Relaxed point defects in ScNiGa5 (P4/mmm)

Each is one defect in a periodic cell, named by the atoms that it adds and removes. Nearby atoms may have rearranged, and its site needn't be the most stable one. Unless it was free, the lattice is the bulk crystal's, which may come from another functional.

One interstitial H atom (Ga10HNi2Sc2), relaxed in r2SCAN with the lattice free:
15
Lattice="-4.127 -4.1228 0 0 8.2455 0 0 20.6138 -6.6832" pbc="T T T"
Ga -2.062 22.755 -6.65
Sc -4.125 16.571 -6.599
Sc -4.125 20.694 -6.599
Ga -4.093 10.387 -4.583
Ga -2.062 12.263 -4.574
Ga -2.062 16.756 -4.574
Ga -0.03 18.632 -4.583
H -2.062 18.632 -4.229
Ni -4.125 8.325 -3.263
Ni -4.125 12.448 -3.263
Ga -2.062 4.197 -1.955
Ga -4.108 6.264 -1.959
Ga -0.015 6.264 -1.959
Ga -2.062 8.331 -1.955
Ga -2.062 6.264 -0.091
